Relaxed structures from a DFT study of Si on C's site near the interface of SiO2 on the polar faces of 4H-SiC

They can include metastable forms and reference structures, such as a clean host or a free molecule. Learned potentials proposed many of the starting structures, and made any amorphous part.

A periodic cell (C90H8O63Si121, charge +2), relaxed in r2SCAN:
282
Lattice="11.0972 0 0 -0.4268 11.089 0 -0.8096 0.6209 25.9901" pbc="T T T"
C 4.064 4.637 0.471
C 4.928 1.635 0.61
C 3.174 7.621 0.592
C 10.846 0.104 0.725
C 7.962 1.037 0.694
C 1.884 2.381 0.721
C 7.036 3.891 0.738
C 0.97 5.297 0.695
C 6.166 6.858 0.661
C 8.282 9.017 0.666
C 5.303 9.812 0.745
C 2.316 10.557 0.716
C 10.013 3.046 0.757
C 9.187 6.059 0.784
C 0.18 8.282 0.764
Si 2.756 5.854 1.131
Si 3.625 2.905 1.184
Si 7.037 10.314 1.214
Si 1.452 0.656 1.326
Si 6.594 2.179 1.293
Si 0.603 3.574 1.349
Si 5.739 5.13 1.255
Si 7.854 7.319 1.319
Si 4.883 8.078 1.282
Si 1.891 8.814 1.29
Si 9.981 9.495 1.339
Si 4.031 11.041 1.311
Si 8.738 4.312 1.358
Si -0.225 6.585 1.406
Si 9.632 1.36 1.459
C 3.621 2.909 3.116
C 2.751 5.842 3.1
C 7.045 10.301 3.142
C 1.456 0.664 3.211
C 6.601 2.161 3.184
C 0.62 3.606 3.237
C 8.737 4.355 3.239
C 5.732 5.109 3.168
C 7.878 7.315 3.21
C 4.887 8.059 3.171
C 1.893 8.797 3.183
C 10.001 9.516 3.232
C 4.035 11.033 3.205
C 9.6 1.384 3.303
C -0.223 6.567 3.265
Si 6.199 0.438 3.776
Si 3.163 1.199 3.771
Si 5.31 3.386 3.801
Si 2.34 4.127 3.789
Si 7.439 5.592 3.828
Si 4.449 6.335 3.79
Si 1.495 7.068 3.819
Si 6.593 8.569 3.797
Si 3.598 9.276 3.782
Si 0.619 10.024 3.839
Si 0.207 1.893 3.888
Si 8.3 2.633 3.857
Si 10.446 4.84 3.865
Si 9.582 7.801 3.863
Si 8.729 10.748 3.865
C 6.217 0.432 5.662
C 3.152 1.205 5.667
C 8.302 2.635 5.75
C 5.317 3.379 5.72
C 2.345 4.127 5.717
C 7.445 5.594 5.732
C 4.457 6.338 5.711
C 1.489 7.068 5.727
C 6.59 8.563 5.715
C 3.595 9.258 5.67
C 0.199 1.893 5.776
C 10.448 4.844 5.752
C 9.585 7.803 5.756
C 0.623 10.027 5.751
C 8.727 10.751 5.761
Si 4.041 11.024 6.064
Si 5.735 5.109 6.342
Si 7.867 7.323 6.347
Si 4.888 8.061 6.336
Si 1.479 0.663 6.373
Si 9.577 1.395 6.369
Si 6.593 2.146 6.352
Si 3.619 2.897 6.359
Si 0.645 3.623 6.368
Si 8.736 4.362 6.357
Si 2.762 5.845 6.365
Si -0.218 6.57 6.356
Si 1.898 8.789 6.361
Si 10.012 9.527 6.379
Si 7.017 10.273 6.36
C 8.75 4.373 8.243
C 5.73 5.107 8.241
C -0.227 6.562 8.241
C 7.86 7.335 8.238
Si 4.02 11.057 8.234
C 1.446 0.685 8.283
C 9.569 1.402 8.253
C 6.637 2.187 8.256
C 3.6 2.932 8.281
C 0.65 3.624 8.258
C 2.749 5.853 8.276
C 4.881 8.031 8.26
C 1.849 8.739 8.274
C 10.016 9.535 8.278
C 7.036 10.288 8.281
Si 7.04 3.892 8.85
Si 9.168 6.107 8.838
Si 7.882 0.935 8.944
Si 1.915 2.404 8.948
Si 10.047 3.112 8.861
Si 4.029 4.645 8.932
Si 1.05 5.34 8.921
Si 6.183 6.797 8.907
Si 3.173 7.556 8.944
Si 0.165 8.253 8.915
Si 8.328 9.028 8.921
Si -0.695 11.271 8.923
Si 2.099 10.412 9.031
Si 4.979 1.898 9.074
Si 5.492 9.593 9.061
C 10.051 3.101 10.725
C 6.989 3.859 10.705
C 9.158 6.125 10.689
C 4.034 4.622 10.842
C 1.048 5.346 10.834
C 6.163 6.831 10.802
C 3.187 7.575 10.849
C 0.185 8.291 10.807
C 8.297 9.05 10.812
C -0.676 11.281 10.814
C 7.875 0.932 10.854
C 1.913 2.412 10.855
C 5.335 9.759 10.897
C 2.285 10.508 10.878
C 4.897 1.701 10.956
Si 8.736 4.363 11.137
Si 5.768 5.095 11.427
Si -0.264 6.56 11.432
Si 7.88 7.302 11.424
Si 10.015 9.55 11.432
Si 1.451 0.694 11.466
Si 9.587 1.44 11.492
Si 6.625 2.189 11.526
Si 0.601 3.629 11.488
Si 2.753 5.848 11.493
Si 4.891 8.04 11.533
Si 1.877 8.784 11.488
Si 7.043 10.294 11.505
Si 4.011 11.015 11.514
Si 3.589 2.929 11.567
C 8.738 4.341 12.86
C 1.47 0.686 13.307
C 5.813 5.084 13.302
C -0.29 6.538 13.327
C 7.898 7.276 13.313
C 1.867 8.79 13.346
C 10.014 9.565 13.295
C 6.63 2.186 13.441
C 0.563 3.633 13.435
C 2.777 5.862 13.393
C 7.025 10.287 13.373
C 4.016 10.983 13.422
C 9.587 1.46 13.465
C 3.577 2.932 13.509
C 4.915 8.052 13.451
Si 7.636 5.443 13.839
Si 8.361 2.89 13.939
Si 10.194 4.801 13.891
Si 9.593 7.821 13.888
Si 0.611 10.052 13.936
Si 6.167 0.434 14.014
Si 3.159 1.154 14.008
Si 0.225 1.887 14.042
Si 5.348 3.421 14.018
Si 4.548 6.296 13.975
Si 1.411 7.069 13.951
Si 6.662 8.529 14.012
Si 8.734 10.787 13.981
Si 2.237 4.204 14.093
Si 3.548 9.217 14.084
C 8.724 4.422 15.189
H 1.24 7.13 15.396
O 9.537 7.956 15.513
O 6.03 0.421 15.617
O 2.959 1.021 15.63
O 5.516 3.635 15.64
O 4.789 6.162 15.594
O 6.992 8.568 15.634
O 0.657 10.227 15.574
O 8.738 10.525 15.604
O 0.441 1.681 15.692
O 1.97 4.493 15.695
O 3.316 8.944 15.688
Si 8.488 9.015 16.183
Si 1.53 0.556 16.274
H 8.706 4.467 16.274
Si 5.177 4.918 16.579
Si 2.381 5.135 17.144
O 2.431 6.751 17.124
Si 6.22 0.742 17.185
H 10.426 1.811 17.156
Si 3.075 8.245 17.159
O 7.454 1.776 17.307
O 3.861 4.564 17.439
O 6.263 5.292 17.702
O 8.754 8.966 17.744
O 4.888 1.455 17.779
O 4.546 8.169 17.803
O 1.652 0.428 17.866
O 6.083 10.397 17.89
O 10.011 1.534 17.983
O 2.09 9.116 18.095
Si 8.595 2.159 18.395
O 1.477 4.57 18.354
O 8.707 3.782 18.513
O 8.942 6.484 18.707
Si 5.574 9.06 18.665
Si 8.384 7.984 18.976
Si 1.468 10.329 18.977
O 6.773 8.062 19.076
Si 4.553 2.213 19.18
O 2.989 2.595 19.293
Si 5.883 5.039 19.306
O 5.487 3.482 19.444
Si 8.703 5.078 19.492
O 0.042 10.015 19.648
Si 1.874 3.687 19.675
O 8.13 1.456 19.777
H 4.832 5.932 19.782
O 4.825 9.548 19.993
O 0.527 2.973 20.222
O 7.238 5.228 20.169
O 2.482 10.668 20.211
O 4.957 1.156 20.325
O 9.039 8.581 20.312
O 9.818 4.87 20.634
Si 4.04 10.757 20.696
Si 10.079 9.703 20.826
O 2.429 4.648 20.886
Si 8.654 1.174 21.274
Si -0.522 3.6 21.301
O 9.244 11 21.31
O 9.497 2.488 21.728
O 1.045 6.71 21.735
O -0.226 9.052 22.083
O 7.344 0.927 22.214
Si 1.637 5.259 22.166
O 4.512 10.648 22.244
O 0.397 4.232 22.505
Si 0.19 7.65 22.736
Si 5.62 11.516 23.061
O 9.958 6.809 23.181
O 2.521 5.536 23.499
O 5.227 1.571 23.826
O 1.134 7.914 24.036
O 8.827 4.465 24.078
O 4.094 3.703 24.189
O 3.942 8.175 24.24
O 6.689 8.237 24.241
O 2.613 1.584 24.331
O 9.775 2.035 24.294
O 5.091 5.981 24.28
O 2.397 10.112 24.303
O 8.712 10.368 24.298
O 6.159 10.651 24.309
O -0.002 11.228 24.299
Si 9.588 5.88 24.436
Si 3.68 5.183 24.567
Si 4.066 2.207 24.71
Si 2.445 8.555 24.725
Si 5.331 7.507 24.775
Si 7.322 9.661 24.796
Si 9.632 11.62 24.843
Si 1.5 11.314 24.856
Si 8.802 3.122 25.01
O 7.452 2.136 25.296
O -0.099 5.665 25.265
O 8.554 6.767 25.336
H 0.989 3.019 25.615
H 6.265 4.516 25.633
H 4.459 10.443 25.642
H -0.661 8.848 25.659

A periodic cell (C90H8O63Si121, charge +3, net moment 1 μB), relaxed in r2SCAN:
282
Lattice="11.0972 0 0 -0.4268 11.089 0 -0.8096 0.6209 25.9901" pbc="T T T"
C 4.055 4.636 0.468
C 4.923 1.635 0.607
C 3.174 7.622 0.585
C 10.846 0.103 0.717
C 7.96 1.034 0.685
C 1.881 2.382 0.716
C 10.007 3.036 0.747
C 7.027 3.885 0.732
C 0.953 5.279 0.672
C 6.174 6.852 0.657
C 8.287 9.015 0.659
C 5.303 9.811 0.738
C 2.315 10.559 0.71
C 9.198 6.037 0.753
C 0.185 8.282 0.755
Si 2.76 5.867 1.138
Si 3.621 2.905 1.185
Si 7.033 10.315 1.212
Si 1.448 0.656 1.323
Si 6.585 2.173 1.293
Si 5.734 5.129 1.257
Si 7.85 7.336 1.325
Si 4.885 8.081 1.281
Si 1.897 8.823 1.288
Si 9.98 9.501 1.339
Si 4.028 11.043 1.308
Si 0.589 3.561 1.355
Si 8.731 4.295 1.356
Si -0.221 6.611 1.42
Si 9.627 1.352 1.458
C 3.617 2.909 3.113
C 2.745 5.843 3.096
C 7.045 10.298 3.138
C 1.453 0.666 3.206
C 6.597 2.156 3.183
C 0.615 3.607 3.234
C 8.734 4.353 3.232
C 5.729 5.106 3.165
C 7.882 7.311 3.205
C 4.888 8.056 3.166
C 1.893 8.799 3.178
C 10.002 9.516 3.228
C 4.033 11.032 3.201
C 9.597 1.383 3.299
C -0.225 6.567 3.26
Si 6.196 0.432 3.775
Si 3.16 1.198 3.769
Si 5.306 3.382 3.801
Si 2.337 4.126 3.79
Si 7.436 5.588 3.829
Si 4.45 6.334 3.792
Si 1.498 7.074 3.822
Si 6.591 8.568 3.798
Si 3.6 9.275 3.778
Si 0.619 10.027 3.838
Si 0.203 1.893 3.889
Si 8.295 2.629 3.858
Si 10.441 4.838 3.866
Si 9.58 7.808 3.868
Si 8.727 10.747 3.866
C 6.213 0.424 5.664
C 3.148 1.204 5.664
C 8.293 2.632 5.75
C 5.312 3.376 5.718
C 2.341 4.129 5.716
C 7.443 5.593 5.728
C 4.455 6.337 5.708
C 1.488 7.072 5.726
C 6.593 8.56 5.712
C 3.597 9.254 5.663
C 0.623 10.03 5.747
C 0.193 1.897 5.773
C 10.442 4.847 5.75
C 9.586 7.805 5.755
C 8.727 10.751 5.758
Si 4.028 11.021 6.053
Si 6.583 2.14 6.348
Si 5.732 5.106 6.342
Si 7.868 7.321 6.349
Si 4.892 8.059 6.338
Si 1.472 0.669 6.367
Si 9.572 1.395 6.37
Si 3.613 2.898 6.355
Si 0.639 3.628 6.369
Si 8.729 4.36 6.357
Si 2.761 5.847 6.366
Si -0.218 6.573 6.357
Si 1.901 8.796 6.353
Si 10.013 9.529 6.38
Si 7.021 10.268 6.365
C 8.741 4.363 8.24
C 5.729 5.098 8.238
C -0.216 6.573 8.239
C 7.869 7.329 8.235
Si 4.054 11.033 8.228
C 1.436 0.698 8.281
C 9.56 1.403 8.252
C 6.602 2.143 8.257
C 3.592 2.928 8.281
C 0.642 3.633 8.255
C 2.75 5.86 8.274
C 4.897 8.021 8.259
C 1.891 8.772 8.268
C 10.029 9.537 8.275
C 7.065 10.273 8.281
Si 9.17 6.107 8.837
Si 7.879 0.921 8.949
Si 10.041 3.113 8.862
Si 7.025 3.882 8.852
Si 4.026 4.654 8.936
Si 1.05 5.348 8.922
Si 6.191 6.793 8.906
Si 3.191 7.565 8.946
Si 0.176 8.27 8.915
Si 8.341 9.025 8.92
Si 10.389 11.277 8.924
Si 1.898 2.42 8.953
Si 2.059 10.458 9.04
Si 4.94 1.926 9.104
Si 5.51 9.595 9.06
C 10.053 3.1 10.724
C 6.99 3.851 10.703
C 9.165 6.122 10.686
C 4.037 4.621 10.841
C 1.053 5.349 10.832
C 6.172 6.826 10.8
C 3.198 7.576 10.847
C 0.196 8.296 10.802
C 8.307 9.046 10.811
C -0.672 11.283 10.812
C 7.878 0.926 10.855
C 1.911 2.419 10.855
C 5.345 9.757 10.902
C 2.295 10.521 10.866
C 4.891 1.701 10.957
Si 8.74 4.361 11.136
Si 5.773 5.093 11.43
Si -0.258 6.561 11.43
Si 7.888 7.299 11.425
Si 10.021 9.549 11.433
Si 1.452 0.704 11.469
Si 9.589 1.44 11.496
Si 6.635 2.182 11.53
Si 0.599 3.634 11.491
Si 2.757 5.849 11.495
Si 4.904 8.036 11.536
Si 1.89 8.779 11.482
Si 7.052 10.286 11.51
Si 4.027 11.003 11.523
Si 3.583 2.933 11.578
C 8.739 4.341 12.858
C 1.475 0.688 13.305
C 5.817 5.082 13.301
C -0.285 6.54 13.324
C 7.904 7.275 13.312
C 1.876 8.796 13.337
C 10.021 9.565 13.293
C 6.632 2.183 13.439
C 0.564 3.635 13.434
C 2.782 5.864 13.391
C 7.032 10.285 13.376
C 4.021 10.983 13.422
C 9.59 1.46 13.464
C 3.579 2.934 13.511
C 4.922 8.05 13.452
Si 7.639 5.443 13.84
Si 8.365 2.89 13.94
Si 10.195 4.803 13.89
Si 1.416 7.072 13.947
Si 9.598 7.822 13.889
Si 0.616 10.053 13.934
Si 6.173 0.43 14.017
Si 3.164 1.154 14.01
Si 0.228 1.889 14.043
Si 5.352 3.421 14.021
Si 4.553 6.295 13.977
Si 6.67 8.527 14.016
Si 8.74 10.786 13.984
Si 2.237 4.207 14.096
Si 3.556 9.214 14.085
C 8.727 4.422 15.187
H 1.246 7.146 15.391
O 9.544 7.957 15.513
O 6.029 0.42 15.618
O 2.964 1.021 15.63
O 5.519 3.634 15.64
O 4.793 6.16 15.594
O 6.999 8.567 15.636
O 0.664 10.228 15.57
O 8.747 10.525 15.605
O 0.445 1.682 15.689
O 1.966 4.496 15.694
O 3.318 8.942 15.685
Si 8.495 9.016 16.187
Si 1.534 0.556 16.274
H 8.709 4.466 16.273
Si 5.178 4.916 16.582
Si 2.379 5.136 17.145
O 2.429 6.751 17.121
Si 6.222 0.742 17.186
H 10.434 1.816 17.17
Si 3.075 8.244 17.159
O 7.456 1.776 17.302
O 3.859 4.561 17.436
O 6.263 5.29 17.704
O 8.759 8.968 17.747
O 4.891 1.455 17.781
O 4.546 8.169 17.802
O 1.652 0.431 17.865
O 6.086 10.396 17.889
O 10.012 1.531 17.99
O 2.088 9.118 18.09
Si 8.594 2.16 18.392
O 1.476 4.569 18.356
O 8.709 3.782 18.509
O 8.944 6.485 18.705
Si 5.575 9.059 18.663
Si 8.385 7.983 18.976
Si 1.466 10.329 18.972
O 6.773 8.06 19.075
Si 4.555 2.213 19.182
O 2.989 2.592 19.294
Si 5.883 5.04 19.308
O 5.484 3.484 19.449
Si 8.702 5.079 19.487
O 0.039 10.017 19.643
Si 1.874 3.683 19.673
O 8.122 1.461 19.775
H 4.832 5.934 19.784
O 4.827 9.548 19.992
O 0.528 2.971 20.227
O 7.24 5.227 20.17
O 2.479 10.665 20.209
O 4.955 1.156 20.329
O 9.037 8.58 20.314
O 9.816 4.872 20.632
Si 4.037 10.755 20.689
Si 10.074 9.709 20.817
O 2.427 4.642 20.891
Si 8.649 1.177 21.268
Si -0.527 3.6 21.295
O 9.24 11.004 21.31
O 9.491 2.491 21.731
O 1.047 6.713 21.73
O -0.228 9.063 22.08
O 7.344 0.927 22.218
Si 1.631 5.257 22.16
O 4.504 10.645 22.242
O 0.384 4.24 22.509
Si 0.193 7.661 22.719
Si 5.615 11.51 23.05
O 9.955 6.817 23.166
O 2.506 5.533 23.505
O 5.228 1.558 23.836
O 1.131 7.919 24.03
O 8.815 4.463 24.074
O 4.099 3.703 24.189
O 3.948 8.179 24.238
O 6.707 8.218 24.247
O 2.607 1.591 24.329
O 9.772 2.031 24.289
O 5.088 5.978 24.279
O 2.403 10.116 24.301
O 8.713 10.362 24.295
O 6.153 10.633 24.298
O -0.002 11.222 24.294
Si 9.581 5.873 24.397
Si 3.675 5.181 24.557
Si 4.063 2.205 24.702
Si 2.446 8.557 24.71
Si 5.333 7.503 24.765
Si 7.322 9.658 24.785
Si 1.5 11.316 24.846
Si 9.632 11.616 24.832
Si 8.794 3.111 25
O 7.444 2.129 25.291
O -0.119 5.715 25.27
O 8.572 6.766 25.342
H 0.982 3.023 25.61
H 6.254 4.505 25.627
H 4.459 10.443 25.635
H -0.657 8.846 25.651

A periodic cell (C90H8O63Si121, charge +3, net moment 1 μB), relaxed in r2SCAN:
282
Lattice="11.0972 0 0 -0.4268 11.089 0 -0.8096 0.6209 25.9901" pbc="T T T"
C 4.058 4.636 0.469
C 4.927 1.634 0.607
C 3.178 7.622 0.585
C 10.85 0.101 0.718
C 7.964 1.033 0.685
C 1.885 2.381 0.717
C 10.011 3.034 0.747
C 7.031 3.885 0.73
C 0.955 5.276 0.671
C 6.178 6.851 0.657
C 8.291 9.014 0.66
C 5.307 9.81 0.738
C 2.32 10.558 0.711
C 9.204 6.035 0.751
C 0.189 8.282 0.756
Si 2.765 5.868 1.141
Si 3.626 2.903 1.187
Si 7.037 10.315 1.213
Si 1.453 0.654 1.325
Si 6.59 2.172 1.292
Si 5.738 5.128 1.259
Si 7.853 7.338 1.327
Si 4.888 8.081 1.283
Si 1.901 8.822 1.291
Si 9.984 9.501 1.341
Si 4.033 11.042 1.31
Si 0.593 3.558 1.356
Si 8.735 4.293 1.356
Si -0.217 6.612 1.423
Si 9.631 1.35 1.458
C 3.622 2.907 3.115
C 2.748 5.842 3.096
C 7.049 10.298 3.137
C 1.459 0.663 3.209
C 6.603 2.158 3.181
C 0.62 3.605 3.235
C 8.739 4.353 3.231
C 5.732 5.107 3.166
C 7.885 7.31 3.206
C 4.89 8.056 3.167
C 1.896 8.797 3.18
C 10.006 9.515 3.229
C 4.038 11.031 3.202
C 9.602 1.382 3.299
C -0.222 6.566 3.261
Si 6.202 0.435 3.775
Si 3.167 1.196 3.772
Si 5.312 3.382 3.803
Si 2.342 4.124 3.791
Si 7.44 5.587 3.829
Si 4.453 6.334 3.792
Si 1.501 7.072 3.824
Si 6.593 8.569 3.798
Si 3.601 9.276 3.783
Si 0.623 10.025 3.842
Si 0.209 1.889 3.89
Si 8.301 2.629 3.857
Si 10.446 4.835 3.866
Si 9.584 7.807 3.87
Si 8.731 10.747 3.866
C 6.219 0.43 5.659
C 3.156 1.202 5.667
C 8.303 2.634 5.747
C 5.318 3.377 5.719
C 2.347 4.125 5.715
C 10.449 4.843 5.749
C 7.447 5.593 5.729
C 4.457 6.336 5.709
C 1.49 7.067 5.726
C 6.593 8.561 5.712
C 3.597 9.256 5.668
C 0.201 1.892 5.775
C 9.587 7.803 5.756
C 0.625 10.026 5.75
C 8.729 10.75 5.76
Si 4.045 11.021 6.063
Si 5.735 5.107 6.342
Si 7.868 7.322 6.348
Si 4.889 8.06 6.334
Si 1.482 0.662 6.374
Si 9.579 1.395 6.37
Si 6.595 2.146 6.352
Si 3.621 2.896 6.359
Si 0.646 3.622 6.369
Si 8.736 4.36 6.358
Si 2.763 5.843 6.366
Si -0.217 6.568 6.359
Si 1.899 8.789 6.363
Si 10.014 9.528 6.381
Si 7.019 10.273 6.358
C 8.752 4.373 8.241
C 5.73 5.108 8.239
C -0.226 6.56 8.24
C 7.861 7.334 8.237
Si 4.019 11.06 8.234
C 1.452 0.683 8.283
C 9.572 1.401 8.252
C 6.639 2.187 8.255
C 3.603 2.927 8.28
C 0.652 3.622 8.257
C 2.75 5.85 8.275
C 4.879 8.035 8.258
C 1.849 8.736 8.273
C 10.015 9.535 8.277
C 7.031 10.291 8.278
Si 9.17 6.105 8.839
Si 7.885 0.937 8.947
Si 10.049 3.111 8.863
Si 7.043 3.893 8.851
Si 4.03 4.643 8.935
Si 1.05 5.338 8.924
Si 6.186 6.795 8.909
Si 3.172 7.553 8.948
Si 0.164 8.25 8.918
Si 8.329 9.026 8.924
Si -0.693 11.27 8.926
Si 1.917 2.402 8.952
Si 2.1 10.406 9.036
Si 4.986 1.899 9.081
Si 5.501 9.584 9.066
C 10.051 3.102 10.725
C 6.989 3.86 10.705
C 9.156 6.127 10.689
C 4.034 4.623 10.843
C 1.047 5.347 10.834
C 6.162 6.833 10.801
C 3.185 7.574 10.849
C 0.183 8.291 10.807
C 8.296 9.051 10.811
C -0.676 11.282 10.814
C 7.875 0.935 10.854
C 1.913 2.412 10.855
C 5.333 9.76 10.892
C 2.284 10.508 10.879
C 4.898 1.702 10.958
Si 8.735 4.364 11.141
Si 5.767 5.095 11.431
Si -0.266 6.561 11.436
Si 7.879 7.303 11.428
Si 10.014 9.552 11.436
Si 1.45 0.696 11.47
Si 9.587 1.443 11.497
Si 6.625 2.192 11.532
Si 0.6 3.63 11.492
Si 2.751 5.848 11.497
Si 4.887 8.039 11.537
Si 1.874 8.784 11.493
Si 7.043 10.299 11.507
Si 4.008 11.018 11.52
Si 3.587 2.931 11.572
C 8.737 4.342 12.862
C 1.47 0.687 13.308
C 5.813 5.085 13.303
C -0.291 6.539 13.329
C 7.897 7.277 13.313
C 1.865 8.79 13.348
C 10.013 9.565 13.295
C 6.631 2.188 13.443
C 0.562 3.634 13.435
C 2.777 5.863 13.394
C 7.023 10.288 13.372
C 4.016 10.983 13.423
C 9.586 1.461 13.465
C 3.577 2.933 13.511
C 4.914 8.054 13.451
Si 7.635 5.444 13.843
Si 8.36 2.892 13.944
Si 10.193 4.803 13.896
Si 9.591 7.823 13.892
Si 0.609 10.053 13.94
Si 6.165 0.436 14.019
Si 3.158 1.156 14.012
Si 0.225 1.889 14.046
Si 5.347 3.423 14.024
Si 4.546 6.297 13.979
Si 1.409 7.069 13.956
Si 6.661 8.53 14.015
Si 8.733 10.789 13.984
Si 2.235 4.206 14.098
Si 3.546 9.217 14.089
C 8.724 4.423 15.191
H 1.238 7.13 15.4
O 9.534 7.959 15.515
O 6.026 0.422 15.62
O 2.958 1.022 15.632
O 5.515 3.639 15.642
O 4.788 6.164 15.595
O 6.99 8.57 15.635
O 0.655 10.23 15.576
O 8.735 10.528 15.604
O 0.44 1.684 15.693
O 1.965 4.496 15.697
O 3.314 8.942 15.689
Si 8.486 9.018 16.188
Si 1.528 0.559 16.277
H 8.705 4.469 16.277
Si 5.175 4.921 16.585
Si 2.377 5.136 17.148
O 2.427 6.752 17.128
Si 6.22 0.743 17.188
H 10.432 1.82 17.172
Si 3.072 8.245 17.163
O 7.454 1.777 17.304
O 3.857 4.564 17.44
O 6.26 5.295 17.707
O 8.751 8.971 17.748
O 4.888 1.455 17.784
O 4.544 8.169 17.804
O 1.65 0.434 17.868
O 6.084 10.396 17.89
O 10.01 1.536 17.993
O 2.088 9.121 18.095
Si 8.591 2.163 18.394
O 1.473 4.569 18.358
O 8.704 3.785 18.512
O 8.941 6.488 18.707
Si 5.572 9.061 18.665
Si 8.381 7.987 18.978
Si 1.465 10.332 18.976
O 6.77 8.063 19.08
Si 4.553 2.215 19.184
O 2.987 2.593 19.295
Si 5.88 5.043 19.31
O 5.482 3.486 19.45
Si 8.699 5.082 19.489
O 0.037 10.018 19.644
Si 1.872 3.683 19.675
O 8.12 1.463 19.778
H 4.828 5.936 19.788
O 4.822 9.551 19.993
O 0.525 2.973 20.23
O 7.237 5.231 20.172
O 2.476 10.67 20.213
O 4.953 1.16 20.333
O 9.035 8.584 20.316
O 9.814 4.875 20.634
Si 4.035 10.759 20.692
Si 10.073 9.711 20.819
O 2.427 4.642 20.892
Si 8.649 1.179 21.27
Si -0.53 3.603 21.297
O 9.241 11.007 21.312
O 9.488 2.495 21.733
O 1.05 6.715 21.731
O -0.228 9.064 22.081
O 7.344 0.927 22.22
Si 1.631 5.259 22.161
O 4.503 10.647 22.244
O 0.382 4.244 22.51
Si 0.196 7.663 22.72
Si 5.616 11.51 23.052
O 9.958 6.816 23.166
O 2.506 5.533 23.507
O 5.231 1.558 23.84
O 1.134 7.921 24.03
O 8.819 4.461 24.074
O 4.1 3.702 24.189
O 3.951 8.178 24.239
O 6.711 8.216 24.249
O 2.609 1.591 24.33
O 9.779 2.03 24.289
O 5.089 5.978 24.279
O 2.408 10.116 24.302
O 8.716 10.362 24.295
O 6.154 10.63 24.298
O 0.002 11.219 24.296
Si 9.584 5.872 24.395
Si 3.676 5.18 24.558
Si 4.066 2.205 24.704
Si 2.45 8.557 24.711
Si 5.335 7.503 24.766
Si 7.326 9.657 24.785
Si 1.504 11.315 24.847
Si 9.637 11.614 24.833
Si 8.798 3.109 25
O 7.45 2.127 25.291
O -0.117 5.719 25.272
O 8.578 6.765 25.343
H 0.987 3.021 25.612
H 6.258 4.507 25.625
H 4.462 10.442 25.635
H -0.654 8.844 25.652
